Relaxed structures: amorphous Co85Nb15

A learned potential made each cell by melting and quenching, and DFT then relaxed it at 0 K.

A cell of the glass, with its volume free (Co85Nb15), relaxed in r2SCAN:
100
Lattice="10.6032 0 0 0 10.6032 0 0 0 10.6032" pbc="T T T"
Co 10.574 6.501 0.042
Co 6.807 7.954 0.108
Co 1.808 10.587 0.084
Co 7.533 10.158 0.424
Co 1.147 4.323 0.648
Co 2.569 6.332 0.613
Nb 10.032 0.255 0.745
Co 6.004 1.387 0.879
Co 5.172 9.722 0.913
Co 7.341 3.822 0.966
Co 2.959 8.817 1.058
Co 9.845 2.82 1.289
Co 0.596 8.459 1.344
Co 4.065 2.676 1.389
Co 4.706 4.869 1.352
Co 9.255 5.095 1.493
Co 4.786 7.276 1.718
Co 8.964 7.554 1.732
Co 3.405 0.509 1.819
Co 7.942 1.377 2.085
Co 1.575 2.036 2.123
Nb 6.895 6.049 2.235
Co 0.571 6.216 2.254
Co 2.674 4.454 2.361
Nb 6.823 9.018 2.768
Co 9.279 9.722 2.798
Co 1.511 10.02 2.787
Co 5.425 0.677 3.045
Co 10.11 1.436 3.103
Nb 6.034 3.164 3.194
Nb 2.596 7.022 3.207
Co 4.08 9.135 3.158
Co 8.46 3.527 3.291
Nb 0.308 4.067 3.493
Co 3.617 2.603 3.717
Co 4.545 5.241 3.734
Co 9.15 6.102 3.706
Co 10.558 7.99 3.839
Co 5.245 7.399 4.177
Nb 7.75 0.856 4.531
Co 1.414 2.017 4.538
Nb 3.346 0.272 4.717
Co 6.918 5.471 4.689
Co 2.512 4.366 4.824
Co 5.768 9.775 4.949
Nb 0.148 10.437 4.9
Co 8.421 9.02 5.016
Co 2.069 8.595 5.05
Co 9.661 2.288 5.244
Co 5.376 1.623 5.404
Co 7.244 3.228 5.478
Co 9.117 4.548 5.463
Co 3.176 6.547 5.609
Co 4.756 3.871 5.715
Nb 0.725 6.246 5.764
Co 8.855 6.862 5.934
Co 6.707 7.753 5.937
Co 0.668 3.784 6.279
Co 5.203 6.05 6.287
Co 2.872 2.325 6.354
Co 10.454 8.589 6.39
Co 9.115 0.09 6.713
Nb 4.392 8.62 6.764
Co 2.137 10.208 6.767
Co 0.578 1.485 6.962
Co 6.763 10.562 6.953
Co 7.296 5.334 7.067
Co 2.933 4.688 7.174
Co 4.464 0.559 7.439
Co 6.096 2.75 7.4
Co 1.906 7.868 7.408
Nb 8.763 2.465 7.567
Co 9.523 5.195 7.668
Nb 8.119 8.429 7.979
Co 5.139 4.76 8.205
Co 6.01 7.121 8.334
Co 10.304 7.21 8.344
Co 3.914 2.716 8.437
Co 1.396 3.326 8.441
Co 3.542 6.596 8.466
Nb 0.273 9.875 8.502
Co 2.266 1.063 8.554
Co 1.358 5.642 8.846
Co 3.231 9.518 8.925
Co 8.477 0.104 8.977
Co 6.355 1.268 9.055
Co 7.344 4.167 9.062
Co 5.84 9.584 9.071
Co 0.023 1.7 9.47
Nb 9.767 4.109 9.782
Co 1.622 8.026 9.813
Co 3.284 4.508 9.877
Co 4.174 0.848 10.037
Co 8.232 6.264 9.973
Co 5.462 3.245 10.137
Co 4.467 7.865 10.078
Co 5.839 5.742 10.243
Co 9.37 8.57 10.207
Co 8.189 2.032 10.279
Co 2.256 2.353 10.521

A cell of the glass, with its volume free (Co85Nb15), relaxed in r2SCAN:
100
Lattice="10.6024 0 0 0 10.6024 0 0 0 10.6024" pbc="T T T"
Co 4.757 0.658 0.036
Co 0.128 4.4 0.03
Co 5.345 7.288 0.077
Co 1.036 2.126 0.423
Co 3.34 2.385 0.672
Co 8.001 3.438 0.819
Co 6.625 5.403 0.758
Nb 2.893 7.336 0.943
Nb 2.451 10.343 0.987
Co 5.768 2.771 1.137
Co 9.219 1.148 1.2
Co 8.975 5.655 1.222
Nb 10.236 8.471 1.187
Co 2.118 4.308 1.356
Co 0.634 6.219 1.626
Co 7.19 8.702 1.6
Co 6.668 0.437 1.67
Co 4.742 9.199 1.674
Co 4.309 5.696 2.031
Nb 10.23 3.36 2.176
Co 0.452 0.11 2.382
Co 4.331 0.939 2.377
Co 5.991 7.078 2.531
Co 1.977 1.872 2.661
Co 7.88 2.231 2.826
Co 8.414 7.123 2.841
Co 1.693 8.492 2.754
Co 8.674 10.03 2.77
Nb 4.013 3.59 2.961
Nb 7.111 4.645 3.372
Co 10.011 5.384 3.47
Nb 2.187 6.009 3.604
Co 5.866 1.826 3.705
Co 4.07 7.76 3.702
Co 5.918 9.67 3.73
Co 9.888 1.51 3.831
Co 10.471 7.602 3.945
Nb 2.988 10.143 3.911
Co 1.298 3.56 4.061
Co 4.853 5.609 4.61
Co 0.024 9.886 4.628
Co 7.758 0.438 4.671
Co 3.401 2.001 4.727
Co 6.492 7.353 4.726
Co 8.376 8.656 4.659
Co 9.461 3.627 4.882
Co 1.275 1.223 5.119
Co 8.607 6.216 5.174
Co 7.431 2.674 5.347
Co 5.209 3.436 5.397
Co 1.788 8.25 5.365
Co 3.002 4.303 5.524
Co 5.276 0.86 5.717
Co 4.382 8.841 5.737
Nb 0.464 5.553 5.874
Co 9.694 1.406 6.142
Co 6.505 9.44 6.147
Co 3.127 6.615 6.212
Co 6.917 5.035 6.278
Co 10.062 7.893 6.28
Co 3.072 0.251 6.447
Co 0.907 3.176 6.411
Co 8.913 9.832 6.552
Co 5.364 6.821 6.666
Co 7.349 0.93 6.991
Co 3.352 2.477 7.139
Co 7.644 7.609 7.053
Nb 0.81 10.032 7.226
Co 5.982 2.65 7.426
Nb 8.766 3.348 7.467
Co 4.717 4.64 7.511
Co 3.085 8.817 7.637
Co 2.443 4.872 7.721
Co 9.207 6.153 7.746
Co 1.196 7.11 7.795
Co 5.025 0.146 8.085
Co 0.689 1.906 8.273
Co 5.554 8.346 8.336
Co 9.2 0.695 8.42
Co 0.217 4.544 8.374
Co 7.478 9.636 8.393
Co 6.34 6.024 8.657
Co 3.711 6.774 8.728
Co 9.749 8.634 8.655
Co 2.709 0.643 8.999
Co 4.512 2.44 9.2
Co 2.232 3.301 9.375
Co 6.563 3.833 9.373
Co 8.588 4.919 9.626
Co 1.599 8.511 9.584
Nb 7.076 1.398 9.683
Co 9.52 2.577 9.84
Co 3.885 9.137 9.814
Co 1.854 5.777 9.877
Co 10.37 6.694 9.884
Nb 7.887 7.46 9.982
Nb 0.238 0.028 10.055
Nb 4.285 4.769 10.331
Co 6.154 9.522 10.307
Co 8.469 9.949 10.567

A cell of the glass, with its volume free (Co85Nb15), relaxed in r2SCAN:
100
Lattice="10.6068 0 0 0 10.6068 0 0 0 10.6068" pbc="T T T"
Co 0.492 3.77 0.032
Co 6.084 1.14 0.059
Co 5.188 5.484 0.174
Co 0.147 1.347 0.368
Co 7.065 3.91 0.618
Co 2.477 2.434 0.657
Co 4.683 3.209 0.749
Co 9.18 5.138 0.876
Co 9.978 7.351 1.124
Co 3.087 9.301 1.293
Co 5.768 9.541 1.343
Co 7.098 6.179 1.409
Co 9.068 2.823 1.508
Co 8.265 0.345 1.594
Nb 2.901 5.011 1.558
Co 1.759 7.471 1.722
Nb 0.188 9.707 1.755
Nb 4.306 0.862 1.866
Co 6.648 2.167 1.989
Co 0.888 3.038 2.198
Co 0.465 5.468 2.3
Nb 4.658 7.329 2.284
Co 1.865 0.816 2.381
Nb 7.799 8.465 2.36
Co 5.416 4.515 2.495
Co 10.15 1.288 2.96
Co 3.297 2.878 2.989
Co 8.913 6.111 3.035
Co 7.621 4.172 3.078
Co 6.506 0.129 3.378
Co 10.558 7.948 3.492
Co 2.384 8.96 3.569
Co 4.58 9.565 3.623
Co 8.113 1.77 3.736
Co 9.816 3.706 3.761
Co 6.559 6.46 3.803
Co 2.106 6.603 3.809
Co 8.85 10.053 3.98
Co 5.511 2.248 4.073
Co 1.667 4.263 4.083
Co 3.952 5.154 4.18
Co 0.623 10.22 4.343
Co 3.083 0.7 4.461
Co 1.195 2.043 4.499
Co 0.007 5.873 4.669
Co 6.019 4.449 4.918
Co 4.086 7.38 4.934
Co 8.673 7.639 4.898
Nb 6.524 8.959 5.217
Co 3.608 3.042 5.311
Co 7.968 3.184 5.446
Co 8.319 5.446 5.356
Co 7.275 0.746 5.828
Co 4.922 0.626 5.893
Nb 1.352 8.049 5.899
Co 3.51 9.379 5.949
Nb 9.781 1.285 5.957
Co 10.475 3.844 5.997
Co 5.953 6.659 6.117
Co 9.564 9.306 6.145
Co 1.487 0.057 6.424
Nb 2.097 5.173 6.37
Co 5.845 2.694 6.455
Co 1.664 2.433 6.779
Co 4.513 4.824 6.79
Co 10.158 6.476 6.833
Co 6.837 4.799 7.195
Co 3.577 7.089 7.301
Co 7.911 2.39 7.624
Co 3.83 2.688 7.636
Co 8.975 4.598 7.562
Nb 7.872 7.457 7.623
Co 3.352 0.422 7.812
Nb 5.315 8.977 7.795
Co 8.223 10.262 7.822
Co 5.942 0.891 8.202
Co 10.328 8.551 8.177
Co 2.349 9.015 8.244
Co 10.209 2.364 8.26
Co 0.644 4.508 8.357
Co 1.431 6.811 8.359
Co 5.384 6.239 8.51
Co 0.393 0.171 8.562
Co 1.757 2.217 9.067
Nb 5.924 3.419 9.061
Nb 3.093 4.585 9.241
Co 9.788 6.225 9.26
Co 8.902 3.788 9.643
Co 7.421 5.668 9.572
Co 3.989 1.635 9.711
Co 7.042 9.738 9.832
Nb 8.364 1.394 9.877
Co 4.514 9.934 9.942
Nb 3.425 7.417 10.099
Co 9.517 9.755 10.14
Co 8.365 7.79 10.207
Co 0.956 8.44 10.18
Co 2.16 0.088 10.261
Co 6.038 7.707 10.339
Co 1.064 5.993 10.554

A cell of the glass, with its volume free (Co85Nb15), relaxed in r2SCAN:
100
Lattice="10.6025 0 0 0 10.6025 0 0 0 10.6025" pbc="T T T"
Co 0.755 7.038 0.041
Nb 0.509 2.746 0.175
Co 8.339 3.644 0.156
Co 3.976 4.756 0.394
Co 5.707 6.349 0.377
Nb 4.357 8.929 0.393
Co 6.319 0.033 0.599
Nb 8.426 6.708 0.624
Co 2.622 0.984 0.673
Co 10.253 4.949 0.672
Co 8.596 1.256 0.764
Co 4.918 2.456 0.848
Co 6.521 4.155 1.301
Co 8.217 9.476 1.308
Co 1.965 5.255 1.38
Co 2.67 3.03 1.749
Co 2.182 7.756 1.763
Co 6.372 8.233 1.894
Co 0.547 1.12 2.029
Nb 10.599 9.03 1.993
Co 4.598 0.433 2.144
Co 4.191 6.878 2.153
Co 0.042 6.511 2.328
Co 2.478 10.007 2.303
Co 6.792 1.587 2.37
Co 9.008 2.759 2.433
Co 4.582 4.575 2.637
Co 8.627 5.05 2.603
Co 6.5 6.074 2.686
Co 9.15 0.305 2.936
Co 0.512 3.876 2.884
Co 8.572 7.564 3.126
Co 4.452 2.367 3.329
Co 4.712 9.062 3.343
Co 6.983 10.054 3.396
Co 2.025 6.197 3.498
Co 6.78 3.534 3.581
Co 2.022 1.914 3.684
Co 2.772 4.175 4.034
Co 2.666 8.377 4.085
Co 0.938 10.363 4.071
Co 10.367 1.865 4.327
Co 6.483 7.884 4.334
Co 0.296 8.075 4.353
Co 3.277 0.132 4.516
Co 8.956 3.68 4.648
Co 8.024 1.439 4.699
Nb 10.207 5.738 4.679
Nb 4.561 6.427 4.724
Co 7.225 5.581 4.843
Nb 5.603 0.943 5.11
Co 5.066 3.913 5.13
Co 1.055 3.519 5.531
Co 8.562 7.699 5.458
Nb 9.558 10.083 5.543
Co 3.354 2.351 5.569
Co 1.912 6.559 5.756
Co 4.611 9.001 5.78
Co 7.066 9.593 5.837
Co 7.087 3.304 6.019
Co 1.27 1.171 6.164
Co 3.242 4.8 6.365
Nb 1.895 9.204 6.369
Co 9.533 2.523 6.626
Co 6.398 7.313 6.667
Co 10.52 7.434 6.725
Nb 8.589 5.448 6.928
Co 3.683 0.436 7
Co 3.893 7.16 7.033
Co 0.685 5.04 7.234
Co 5.736 5.116 7.155
Nb 7.646 1.005 7.333
Co 2.604 3.041 7.627
Nb 5.095 2.481 7.708
Co 10.179 0.22 7.866
Nb 8.379 8.396 7.977
Nb 5.663 9.823 8.128
Co 0.536 2.674 8.215
Co 1.87 6.885 8.207
Co 7.563 3.531 8.28
Co 3.793 5.098 8.622
Co 0.603 8.835 8.551
Co 3.284 8.931 8.622
Nb 1.967 0.605 8.781
Co 9.994 6.561 8.904
Co 5.256 7.211 8.851
Co 9.663 4.323 8.979
Co 7.284 5.943 9.055
Co 9.128 1.958 9.192
Co 1.519 4.889 9.514
Co 5.776 4.12 9.629
Co 8.143 10.395 9.554
Co 4.39 0.67 9.747
Co 6.653 1.831 9.801
Co 3.18 2.914 9.829
Co 6.911 8.421 10.11
Co 3.146 6.827 10.24
Co 9.654 8.692 10.229
Co 10.572 0.249 10.375
Co 1.808 9.232 10.566
